Relaxed crystal structures

Nb2VO3 (P4/mmm), relaxed in r2SCAN:
{"group": "P4/mmm", "cell": {"a": 4.162, "c": 4.111}, "sites": [["V", "1c", 0.5, 0.5, 0], ["Nb", "2e", 0, 0.5, 0.5], ["O", "2f", 0, 0.5, 0], ["O", "1b", 0, 0, 0.5]]}

CrNb2O3 (P4/mmm), relaxed in r2SCAN:
{"group": "P4/mmm", "cell": {"a": 4.137, "c": 4.115}, "sites": [["Cr", "1c", 0.5, 0.5, 0], ["Nb", "2e", 0, 0.5, 0.5], ["O", "2f", 0, 0.5, 0], ["O", "1b", 0, 0, 0.5]]}

Nb2MoO3 (P4/mmm), relaxed in PBEsol:
{"group": "P4/mmm", "cell": {"a": 4.155, "c": 4.152}, "sites": [["Mo", "1c", 0.5, 0.5, 0], ["Nb", "2e", 0, 0.5, 0.5], ["O", "2f", 0, 0.5, 0], ["O", "1b", 0, 0, 0.5]]}

FeNb2O3 (P4/mmm), relaxed in PBEsol:
{"group": "P4/mmm", "cell": {"a": 4.144, "c": 4.018}, "sites": [["Fe", "1c", 0.5, 0.5, 0], ["Nb", "2e", 0, 0.5, 0.5], ["O", "2f", 0, 0.5, 0], ["O", "1b", 0, 0, 0.5]]}

Cr2NbO3 (P4/mmm), relaxed in r2SCAN:
{"group": "P4/mmm", "cell": {"a": 4.047, "c": 4.013}, "sites": [["Nb", "1c", 0.5, 0.5, 0], ["Cr", "2e", 0, 0.5, 0.5], ["O", "2f", 0, 0.5, 0], ["O", "1b", 0, 0, 0.5]]}

CrNb14O15 (Pmmm), relaxed in r2SCAN:
{"group": "Pmmm", "cell": {"a": 4.203, "b": 4.201, "c": 20.996}, "sites": [["Cr", "1b", 0.5, 0, 0], ["Nb", "1e", 0, 0.5, 0], ["O", "1a", 0, 0, 0], ["Nb", "2t", 0.5, 0.5, 0.0992], ["O", "2s", 0.5, 0, 0.0965], ["O", "2r", 0, 0.5, 0.0993], ["Nb", "2s", 0.5, 0, 0.1971], ["Nb", "2r", 0, 0.5, 0.1985], ["O", "2q", 0, 0, 0.1993], ["Nb", "2t", 0.5, 0.5, 0.2994], ["O", "2s", 0.5, 0, 0.2983], ["O", "2r", 0, 0.5, 0.299], ["Nb", "2s", 0.5, 0, 0.3993], ["Nb", "2r", 0, 0.5, 0.3995], ["O", "2q", 0, 0, 0.3993], ["Nb", "1h", 0.5, 0.5, 0.5], ["O", "1d", 0.5, 0, 0.5], ["O", "1g", 0, 0.5, 0.5]]}

CoNb2O3 (P4/mmm), relaxed in PBEsol:
{"group": "P4/mmm", "cell": {"a": 4.146, "c": 3.976}, "sites": [["Co", "1c", 0.5, 0.5, 0], ["Nb", "2e", 0, 0.5, 0.5], ["O", "2f", 0, 0.5, 0], ["O", "1b", 0, 0, 0.5]]}

MnNb2O3 (P4/mmm), relaxed in PBEsol:
{"group": "P4/mmm", "cell": {"a": 4.144, "c": 4.037}, "sites": [["Mn", "1c", 0.5, 0.5, 0], ["Nb", "2e", 0, 0.5, 0.5], ["O", "2f", 0, 0.5, 0], ["O", "1b", 0, 0, 0.5]]}

MnNb17O18 (Pmmm), relaxed in r2SCAN:
{"group": "Pmmm", "cell": {"a": 4.214, "b": 4.196, "c": 25.347}, "sites": [["Mn", "1b", 0.5, 0, 0], ["Nb", "1e", 0, 0.5, 0], ["O", "1a", 0, 0, 0], ["Nb", "2t", 0.5, 0.5, 0.0845], ["O", "2s", 0.5, 0, 0.0852], ["O", "2r", 0, 0.5, 0.0833], ["Nb", "2s", 0.5, 0, 0.166], ["Nb", "2r", 0, 0.5, 0.1661], ["O", "2q", 0, 0, 0.1682], ["Nb", "2t", 0.5, 0.5, 0.2508], ["O", "2s", 0.5, 0, 0.2503], ["O", "2r", 0, 0.5, 0.2499], ["Nb", "2s", 0.5, 0, 0.3335], ["Nb", "2r", 0, 0.5, 0.3332], ["O", "2q", 0, 0, 0.3337], ["Nb", "2t", 0.5, 0.5, 0.4169], ["O", "2s", 0.5, 0, 0.4167], ["O", "2r", 0, 0.5, 0.4166], ["Nb", "1d", 0.5, 0, 0.5], ["Nb", "1g", 0, 0.5, 0.5], ["O", "1c", 0, 0, 0.5]]}

RuNb8O9 (Pmmm), relaxed in r2SCAN:
{"group": "Pmmm", "cell": {"a": 4.224, "b": 4.173, "c": 12.599}, "sites": [["Ru", "1b", 0.5, 0, 0], ["Nb", "1e", 0, 0.5, 0], ["O", "1a", 0, 0, 0], ["Nb", "2t", 0.5, 0.5, 0.1653], ["O", "2s", 0.5, 0, 0.1663], ["O", "2r", 0, 0.5, 0.1656], ["Nb", "2s", 0.5, 0, 0.3325], ["Nb", "2r", 0, 0.5, 0.3316], ["O", "2q", 0, 0, 0.3339], ["Nb", "1h", 0.5, 0.5, 0.5], ["O", "1d", 0.5, 0, 0.5], ["O", "1g", 0, 0.5, 0.5]]}

NbMo2O3 (P4/mmm), relaxed in PBEsol:
{"group": "P4/mmm", "cell": {"a": 4.117, "c": 4.12}, "sites": [["Nb", "1c", 0.5, 0.5, 0], ["Mo", "2e", 0, 0.5, 0.5], ["O", "2f", 0, 0.5, 0], ["O", "1b", 0, 0, 0.5]]}

Nb7Mo2O9 (P4/mmm), relaxed in r2SCAN:
{"group": "P4/mmm", "cell": {"a": 4.196, "c": 12.602}, "sites": [["Nb", "1a", 0, 0, 0], ["Nb", "2g", 0, 0, 0.3376], ["Nb", "4i", 0, 0.5, 0.1681], ["Mo", "2e", 0, 0.5, 0.5], ["O", "1d", 0.5, 0.5, 0.5], ["O", "2f", 0, 0.5, 0], ["O", "2h", 0.5, 0.5, 0.1668], ["O", "4i", 0, 0.5, 0.3328]]}

RuNb38O39 (Pmmm), relaxed in r2SCAN:
{"group": "Pmmm", "cell": {"a": 4.218, "b": 4.206, "c": 54.774}, "sites": [["Ru", "1b", 0.5, 0, 0], ["Nb", "1e", 0, 0.5, 0], ["O", "1a", 0, 0, 0], ["Nb", "2t", 0.5, 0.5, 0.0381], ["O", "2s", 0.5, 0, 0.0382], ["O", "2r", 0, 0.5, 0.038], ["Nb", "2s", 0.5, 0, 0.0764], ["Nb", "2r", 0, 0.5, 0.0762], ["O", "2q", 0, 0, 0.0768], ["Nb", "2t", 0.5, 0.5, 0.115], ["O", "2s", 0.5, 0, 0.1149], ["O", "2r", 0, 0.5, 0.1149], ["Nb", "2s", 0.5, 0, 0.1534], ["Nb", "2r", 0, 0.5, 0.1533], ["O", "2q", 0, 0, 0.1534], ["Nb", "2t", 0.5, 0.5, 0.1919], ["O", "2s", 0.5, 0, 0.1919], ["O", "2r", 0, 0.5, 0.1919], ["Nb", "2s", 0.5, 0, 0.2304], ["Nb", "2r", 0, 0.5, 0.2304], ["O", "2q", 0, 0, 0.2304], ["Nb", "2t", 0.5, 0.5, 0.269], ["O", "2s", 0.5, 0, 0.2689], ["O", "2r", 0, 0.5, 0.2689], ["Nb", "2s", 0.5, 0, 0.3074], ["Nb", "2r", 0, 0.5, 0.3074], ["O", "2q", 0, 0, 0.3074], ["Nb", "2t", 0.5, 0.5, 0.346], ["O", "2s", 0.5, 0, 0.3459], ["O", "2r", 0, 0.5, 0.3459], ["Nb", "2s", 0.5, 0, 0.3845], ["Nb", "2r", 0, 0.5, 0.3845], ["O", "2q", 0, 0, 0.3845], ["Nb", "2t", 0.5, 0.5, 0.423], ["O", "2s", 0.5, 0, 0.423], ["O", "2r", 0, 0.5, 0.423], ["Nb", "2s", 0.5, 0, 0.4615], ["Nb", "2r", 0, 0.5, 0.4615], ["O", "2q", 0, 0, 0.4615], ["Nb", "1h", 0.5, 0.5, 0.5], ["O", "1d", 0.5, 0, 0.5], ["O", "1g", 0, 0.5, 0.5]]}

CoNb8O9 (Pmmm), relaxed in r2SCAN:
{"group": "Pmmm", "cell": {"a": 4.208, "b": 4.15, "c": 12.636}, "sites": [["Co", "1b", 0.5, 0, 0], ["Nb", "1e", 0, 0.5, 0], ["O", "1a", 0, 0, 0], ["Nb", "2t", 0.5, 0.5, 0.1654], ["O", "2s", 0.5, 0, 0.1684], ["O", "2r", 0, 0.5, 0.1661], ["Nb", "2s", 0.5, 0, 0.3315], ["Nb", "2r", 0, 0.5, 0.3314], ["O", "2q", 0, 0, 0.3348], ["Nb", "1h", 0.5, 0.5, 0.5], ["O", "1d", 0.5, 0, 0.5], ["O", "1g", 0, 0.5, 0.5]]}

ZnNb35O36 (Pmmm), relaxed in r2SCAN:
{"group": "Pmmm", "cell": {"a": 4.217, "b": 4.206, "c": 50.649}, "sites": [["Zn", "1b", 0.5, 0, 0], ["Nb", "1e", 0, 0.5, 0], ["O", "1a", 0, 0, 0], ["Nb", "2t", 0.5, 0.5, 0.0424], ["O", "2s", 0.5, 0, 0.0428], ["O", "2r", 0, 0.5, 0.0417], ["Nb", "2s", 0.5, 0, 0.0829], ["Nb", "2r", 0, 0.5, 0.0831], ["O", "2q", 0, 0, 0.0843], ["Nb", "2t", 0.5, 0.5, 0.1255], ["O", "2s", 0.5, 0, 0.1252], ["O", "2r", 0, 0.5, 0.125], ["Nb", "2s", 0.5, 0, 0.1667], ["Nb", "2r", 0, 0.5, 0.1667], ["O", "2q", 0, 0, 0.1668], ["Nb", "2t", 0.5, 0.5, 0.2085], ["O", "2s", 0.5, 0, 0.2084], ["O", "2r", 0, 0.5, 0.2084], ["Nb", "2s", 0.5, 0, 0.2501], ["Nb", "2r", 0, 0.5, 0.2501], ["O", "2q", 0, 0, 0.2501], ["Nb", "2t", 0.5, 0.5, 0.2918], ["O", "2s", 0.5, 0, 0.2917], ["O", "2r", 0, 0.5, 0.2917], ["Nb", "2s", 0.5, 0, 0.3333], ["Nb", "2r", 0, 0.5, 0.3334], ["O", "2q", 0, 0, 0.3334], ["Nb", "2t", 0.5, 0.5, 0.3751], ["O", "2s", 0.5, 0, 0.375], ["O", "2r", 0, 0.5, 0.375], ["Nb", "2s", 0.5, 0, 0.4167], ["Nb", "2r", 0, 0.5, 0.4167], ["O", "2q", 0, 0, 0.4167], ["Nb", "2t", 0.5, 0.5, 0.4584], ["O", "2s", 0.5, 0, 0.4583], ["O", "2r", 0, 0.5, 0.4583], ["Nb", "1d", 0.5, 0, 0.5], ["Nb", "1g", 0, 0.5, 0.5], ["O", "1c", 0, 0, 0.5]]}
